Relaxed structures: Pnma YF3(010) on Pm-3m Mg3NF3(100)

2 cells of YF3(010) on 3 of Mg3NF3(100), with [001] along [010]; the film is strained by −1.5% and −3.6% in the plane and +1.9% along its normal. The learned potential PET-MAD placed the film on the substrate, for up to three pairs of terminations. DFT then relaxed up to 6 Å on each side of the interface, with the rest of the substrate held and the rest of the film rigid, and the same atoms of each slab alone.

The interface (117 F, 45 Mg, 15 N and 24 Y atoms), relaxed in r2SCAN+rVV10:
201
Lattice="4.1812 0 0 0 12.5437 0 0 0 56" pbc="T T F"
F 4.177 4.178 7.38
F 4.177 8.36 7.38
F 4.177 12.541 7.38
N 2.085 2.088 7.628
Mg 4.176 2.087 7.59
Mg 2.086 4.178 7.59
N 2.085 6.269 7.628
Mg 4.176 6.269 7.59
Mg 2.086 8.359 7.59
Mg 4.176 10.45 7.59
N 2.085 10.45 7.628
Mg 2.086 12.54 7.59
Mg 2.087 2.088 9.72
F 4.178 2.087 9.727
F 2.086 4.179 9.727
Mg 2.087 6.269 9.72
F 4.178 6.269 9.727
F 2.086 8.36 9.727
F 4.178 10.45 9.727
Mg 2.087 10.45 9.72
F 2.086 12.541 9.727
F 0 0 11.834
N 2.09 2.09 11.829
Mg 4.18 2.089 11.822
F 0 4.181 11.834
Mg 2.091 4.18 11.821
N 2.09 6.271 11.829
Mg 4.18 6.27 11.822
F 0 8.362 11.834
Mg 2.091 8.361 11.821
N 2.09 10.452 11.829
Mg 4.18 10.451 11.822
Mg 2.091 12.542 11.821
F 2.091 0 13.924
F 0 2.091 13.924
Mg 2.091 2.091 13.924
F 2.091 4.181 13.924
F 0 6.272 13.924
Mg 2.091 6.272 13.924
F 2.091 8.362 13.924
F 0 10.453 13.924
Mg 2.091 10.453 13.924
F 0 0 16.015
Mg 2.091 0 16.015
Mg 0 2.091 16.015
N 2.091 2.091 16.015
F 0 4.181 16.015
Mg 2.091 4.181 16.015
Mg 0 6.272 16.015
N 2.091 6.272 16.015
F 0 8.362 16.015
Mg 2.091 8.362 16.015
Mg 0 10.453 16.015
N 2.091 10.453 16.015
F 2.091 0 18.105
F 0 2.091 18.105
Mg 2.091 2.091 18.105
F 2.091 4.181 18.105
F 0 6.272 18.105
Mg 2.091 6.272 18.105
F 2.091 8.362 18.105
F 0 10.453 18.105
Mg 2.091 10.453 18.105
F 0 0 20.196
Mg 2.091 0 20.196
Mg 0 2.091 20.196
N 2.091 2.091 20.196
F 0 4.181 20.196
Mg 2.091 4.181 20.196
Mg 0 6.272 20.196
N 2.091 6.272 20.196
F 0 8.362 20.196
Mg 2.091 8.362 20.196
Mg 0 10.453 20.196
N 2.091 10.453 20.196
F 0.006 2.058 22.3
Mg 2.097 2.063 22.311
F 2.081 4.167 22.275
Mg 2.067 6.279 22.278
F 4.158 6.295 22.265
F 2.093 8.414 22.303
F 0.024 10.466 22.32
Mg 2.116 10.47 22.302
F 2.11 12.509 22.327
F 4.16 4.18 24.316
N 2.047 6.281 24.328
Mg 0.044 10.462 24.327
Mg 0.012 2.101 24.434
N 2.103 2.087 24.406
Mg 2.071 4.189 24.356
Mg 4.138 6.263 24.37
Mg 2.094 8.348 24.422
F 0.005 8.407 24.379
F 0.045 12.508 24.429
Mg 2.135 0.01 24.534
N 2.136 10.448 24.503
F 1.995 4.257 26.396
Mg 1.98 6.253 26.396
F 4.052 6.27 26.41
F 0.027 2.162 26.508
Mg 2.108 2.197 26.486
F 2.106 8.287 26.457
Mg 2.216 10.378 26.622
F 2.316 12.528 26.555
F 0.329 10.504 27.363
F 2.246 2.85 28.44
F 1.519 6.246 28.377
F 2.432 9.603 28.571
F 0.929 0.218 28.746
F 0.392 8.441 29.592
Y 0.816 10.753 29.648
Y 1.135 4.427 29.74
F 3.319 5.334 29.678
Y 2.544 7.648 29.766
F 2.985 11.65 29.819
Y 2.495 1.255 29.919
F 0.297 2.369 29.917
F 1.279 6.294 31.012
F 2.353 3.206 31.105
F 2.232 9.422 31.064
F 1.098 0.028 31.171
F 3.338 7.376 31.914
F 0.183 10.472 31.936
F 3.207 1.078 32.042
F 0.274 4.265 31.968
F 1.042 2.029 33.262
Y 3.084 2.969 33.277
F 2.489 5.176 33.265
Y 0.465 6.094 33.258
F 1.06 8.278 33.266
Y 3.063 9.228 33.251
F 2.454 11.404 33.293
Y 0.434 12.346 33.285
F 3.277 1.09 34.557
F 0.257 4.225 34.557
F 3.277 7.362 34.557
F 0.257 10.497 34.557
F 1.189 0.036 35.456
F 2.346 3.171 35.457
F 1.189 6.308 35.456
F 2.346 9.443 35.457
Y 2.553 1.299 36.749
F 0.388 2.245 36.748
Y 0.984 4.436 36.748
F 3.147 5.381 36.748
Y 2.553 7.571 36.749
F 0.388 8.516 36.748
Y 0.984 10.708 36.748
F 3.147 11.652 36.748
F 1.19 0.037 38.041
F 2.346 3.173 38.04
F 1.19 6.309 38.041
F 2.346 9.445 38.04
F 3.279 1.091 38.938
F 0.254 4.228 38.937
F 3.279 7.362 38.938
F 0.254 10.5 38.937
F 1.055 2.018 40.23
Y 3.072 2.963 40.23
F 2.478 5.154 40.231
Y 0.46 6.1 40.23
F 1.055 8.29 40.23
Y 3.072 9.235 40.23
F 2.478 11.426 40.231
Y 0.46 12.371 40.23
F 3.277 1.09 41.521
F 0.257 4.225 41.521
F 3.277 7.362 41.521
F 0.257 10.497 41.521
F 1.189 0.036 42.42
F 2.346 3.171 42.421
F 1.189 6.308 42.42
F 2.346 9.443 42.421
Y 2.549 1.303 43.721
F 0.39 2.243 43.712
Y 0.985 4.439 43.72
F 3.146 5.38 43.713
Y 2.549 7.575 43.721
F 0.39 8.514 43.712
Y 0.985 10.71 43.72
F 3.146 11.651 43.713
F 1.19 0.031 45.018
F 2.345 3.168 45.02
F 1.19 6.303 45.018
F 2.345 9.44 45.02
F 3.3 1.086 45.894
F 0.234 4.222 45.894
F 3.3 7.358 45.894
F 0.234 10.494 45.894
F 1.111 2.011 47.243
Y 3.137 2.936 47.216
F 2.425 5.148 47.245
Y 0.396 6.073 47.217
F 1.111 8.283 47.243
Y 3.137 9.208 47.216
F 2.425 11.42 47.245
Y 0.396 12.345 47.217
F 3.323 1.127 48.507
F 0.209 4.263 48.508
F 3.323 7.399 48.507
F 0.209 10.535 48.508

The strained slab of Pnma YF3(010) alone (72 F and 24 Y atoms), relaxed in r2SCAN+rVV10:
96
Lattice="4.1812 0 0 0 12.5437 0 0 0 33.6" pbc="T T F"
F 1.317 0.038 6.805
F 2.373 3.174 6.805
F 1.317 6.31 6.806
F 2.373 9.446 6.806
Y 2.559 1.365 8.086
F 0.406 2.288 8.06
Y 1.131 4.501 8.087
F 3.284 5.424 8.06
Y 2.559 7.637 8.087
F 0.406 8.56 8.06
Y 1.131 10.773 8.087
F 3.284 11.696 8.06
F 1.29 0.074 9.405
F 2.399 3.21 9.406
F 1.29 6.346 9.406
F 2.4 9.482 9.405
F 3.36 1.127 10.273
F 0.33 4.263 10.273
F 3.361 7.399 10.273
F 0.329 10.535 10.273
F 1.136 2.049 11.581
Y 3.159 2.988 11.578
F 2.554 5.185 11.581
Y 0.53 6.124 11.577
F 1.136 8.32 11.581
Y 3.159 9.26 11.578
F 2.554 11.456 11.581
Y 0.53 12.396 11.577
F 3.354 1.122 12.867
F 0.335 4.257 12.867
F 3.354 7.394 12.867
F 0.335 10.529 12.867
F 1.266 0.068 13.766
F 2.423 3.203 13.767
F 1.266 6.34 13.766
F 2.423 9.475 13.767
Y 2.63 1.331 15.059
F 0.466 2.277 15.058
Y 1.062 4.468 15.058
F 3.224 5.413 15.058
Y 2.63 7.603 15.059
F 0.466 8.549 15.058
Y 1.062 10.74 15.058
F 3.224 11.685 15.058
F 1.267 0.069 16.351
F 2.423 3.205 16.351
F 1.267 6.341 16.351
F 2.423 9.477 16.351
F 3.356 1.123 17.248
F 0.331 4.26 17.247
F 3.356 7.394 17.248
F 0.331 10.532 17.247
F 1.132 2.05 18.541
Y 3.149 2.995 18.54
F 2.556 5.186 18.541
Y 0.537 6.132 18.54
F 1.132 8.322 18.541
Y 3.149 9.267 18.54
F 2.556 11.458 18.541
Y 0.537 12.403 18.54
F 3.354 1.122 19.831
F 0.335 4.257 19.831
F 3.354 7.394 19.831
F 0.335 10.529 19.831
F 1.266 0.068 20.73
F 2.423 3.203 20.731
F 1.266 6.34 20.73
F 2.423 9.475 20.731
Y 2.626 1.335 22.031
F 0.467 2.275 22.022
Y 1.062 4.471 22.03
F 3.223 5.412 22.023
Y 2.626 7.607 22.031
F 0.467 8.546 22.022
Y 1.062 10.742 22.03
F 3.223 11.684 22.023
F 1.267 0.063 23.328
F 2.422 3.2 23.33
F 1.267 6.335 23.328
F 2.422 9.472 23.33
F 3.377 1.119 24.204
F 0.312 4.254 24.204
F 3.377 7.39 24.204
F 0.312 10.526 24.204
Y 3.214 2.969 25.526
Y 0.473 6.105 25.527
Y 3.214 9.24 25.526
Y 0.473 12.377 25.527
F 1.188 2.043 25.553
F 2.503 5.18 25.555
F 1.188 8.315 25.553
F 2.503 11.452 25.555
F 3.4 1.159 26.817
F 0.286 4.295 26.818
F 3.4 7.431 26.817
F 0.286 10.567 26.818

The interface (117 F, 45 Mg, 15 N and 24 Y atoms), relaxed in r2SCAN+rVV10:
201
Lattice="4.1812 0 0 0 12.5437 0 0 0 56" pbc="T T F"
F 4.176 2.088 7.42
F 2.084 4.179 7.419
F 4.176 6.27 7.42
F 2.084 8.361 7.419
F 4.176 10.451 7.42
F 2.084 12.542 7.419
Mg 2.087 2.087 7.489
Mg 2.087 6.268 7.489
Mg 2.087 10.449 7.489
N 2.087 2.088 9.542
Mg 4.178 2.087 9.516
Mg 2.085 4.179 9.515
N 2.087 6.269 9.542
Mg 4.178 6.269 9.516
Mg 2.085 8.36 9.515
Mg 4.178 10.45 9.516
N 2.087 10.451 9.542
Mg 2.085 12.541 9.515
F 4.178 4.179 9.554
F 4.178 8.36 9.554
F 4.178 12.542 9.554
F 2.087 -0.001 11.634
Mg 2.089 2.089 11.633
F 4.179 2.089 11.634
F 2.087 4.18 11.634
Mg 2.089 6.271 11.633
F 4.179 6.271 11.634
F 2.087 8.361 11.634
Mg 2.089 10.452 11.633
F 4.179 10.452 11.634
F 0 0 13.729
Mg 2.091 0 13.729
Mg 0 2.091 13.729
N 2.091 2.091 13.729
F 0 4.181 13.729
Mg 2.091 4.181 13.729
Mg 0 6.272 13.729
N 2.091 6.272 13.729
F 0 8.362 13.729
Mg 2.091 8.362 13.729
Mg 0 10.453 13.729
N 2.091 10.453 13.729
F 2.091 0 15.82
F 0 2.091 15.82
Mg 2.091 2.091 15.82
F 2.091 4.181 15.82
F 0 6.272 15.82
Mg 2.091 6.272 15.82
F 2.091 8.362 15.82
F 0 10.453 15.82
Mg 2.091 10.453 15.82
F 0 0 17.91
Mg 2.091 0 17.91
Mg 0 2.091 17.91
N 2.091 2.091 17.91
F 0 4.181 17.91
Mg 2.091 4.181 17.91
Mg 0 6.272 17.91
N 2.091 6.272 17.91
F 0 8.362 17.91
Mg 2.091 8.362 17.91
Mg 0 10.453 17.91
N 2.091 10.453 17.91
F 2.091 0 20.001
F 0 2.091 20.001
Mg 2.091 2.091 20.001
F 2.091 4.181 20.001
F 0 6.272 20.001
Mg 2.091 6.272 20.001
F 2.091 8.362 20.001
F 0 10.453 20.001
Mg 2.091 10.453 20.001
F 0 0.029 22.111
Mg 2.091 0.012 22.103
N 2.076 2.102 22.138
Mg 4.167 2.096 22.122
Mg 2.082 4.179 22.103
F 4.173 4.159 22.123
N 2.091 6.248 22.098
Mg 0 6.269 22.116
F 0.009 8.357 22.061
Mg 2.099 8.354 22.084
Mg 0.018 10.452 22.081
N 2.109 10.471 22.072
F 2.119 8.359 24.104
F 0.059 10.452 24.117
Mg 2.15 10.46 24.142
F 2.088 0.095 24.214
F 0.001 6.226 24.17
Mg 2.091 6.215 24.209
Mg 2.036 2.125 24.268
F 2.048 4.11 24.322
F 4.129 2.13 24.39
Mg 2.144 8.376 26.115
F 0.01 12.502 26.133
F 0.046 8.39 26.202
N 2.186 10.437 26.183
Mg 2.095 12.457 26.25
N 2.092 6.322 26.259
Mg 0.082 10.401 26.298
Mg 0 6.371 26.393
Mg 4.088 1.991 26.49
Mg 2.018 4.265 26.524
F 4.083 4.15 26.586
N 1.994 2.021 26.717
F 0.694 10.103 28.411
F 4.042 0.831 28.459
F 1.652 4.254 28.514
F 0.042 6.926 28.468
Y 1.702 2.061 29.172
F 3.721 3.042 29.388
F 1.942 12.305 29.423
Y 4.106 5.186 29.848
Y 1.208 8.358 29.821
F 3.196 9.249 29.826
Y 3.968 11.532 29.819
F 2.038 6.264 29.927
F 1.339 3.869 30.941
F 0.162 0.796 30.971
F 1.111 10.242 31.045
F 4.157 7.085 31.101
F 2.236 1.832 31.873
F 3.214 11.292 31.906
F 3.397 4.924 31.953
F 2.054 8.142 31.969
Y 3.508 0.605 33.189
F 4.117 2.771 33.242
Y 1.945 3.669 33.169
F 1.345 5.89 33.174
Y 3.47 6.84 33.245
F 4.057 9.06 33.214
Y 1.905 9.997 33.246
F 1.318 12.181 33.224
F 2.122 1.843 34.504
F 3.283 4.978 34.504
F 2.122 8.115 34.504
F 3.283 11.25 34.504
F 0.034 0.789 35.403
F 1.191 3.924 35.404
F 0.034 7.061 35.403
F 1.191 10.196 35.404
Y 1.398 2.052 36.696
F 3.414 2.998 36.695
Y 4.01 5.189 36.695
F 1.992 6.134 36.695
Y 1.398 8.324 36.696
F 3.414 9.27 36.695
Y 4.01 11.461 36.695
F 1.992 12.406 36.695
F 0.035 0.79 37.988
F 1.19 3.926 37.987
F 0.035 7.062 37.988
F 1.19 10.198 37.987
F 2.123 1.844 38.885
F 3.28 4.981 38.884
F 2.123 8.116 38.885
F 3.28 11.253 38.884
Y 3.486 0.581 40.177
F 4.081 2.771 40.177
Y 1.917 3.716 40.177
F 1.323 5.907 40.178
Y 3.486 6.853 40.177
F 4.081 9.043 40.177
Y 1.917 9.988 40.177
F 1.323 12.179 40.178
F 2.122 1.843 41.468
F 3.283 4.978 41.468
F 2.122 8.115 41.468
F 3.283 11.25 41.468
F 0.034 0.789 42.367
F 1.191 3.924 42.368
F 0.034 7.061 42.367
F 1.191 10.196 42.368
Y 1.394 2.056 43.668
F 3.416 2.996 43.659
Y 4.011 5.192 43.667
F 1.99 6.133 43.66
Y 1.394 8.328 43.668
F 3.416 9.267 43.659
Y 4.011 11.463 43.667
F 1.99 12.405 43.66
F 0.035 0.784 44.965
F 1.19 3.921 44.967
F 0.035 7.056 44.965
F 1.19 10.193 44.967
F 2.145 1.839 45.841
F 3.26 4.975 45.841
F 2.145 8.111 45.841
F 3.26 11.247 45.841
Y 3.422 0.554 47.164
F 4.137 2.764 47.19
Y 1.982 3.689 47.163
F 1.27 5.901 47.192
Y 3.422 6.826 47.164
F 4.137 9.036 47.19
Y 1.982 9.961 47.163
F 1.27 12.173 47.192
F 2.168 1.88 48.454
F 3.235 5.016 48.455
F 2.168 8.152 48.454
F 3.235 11.288 48.455
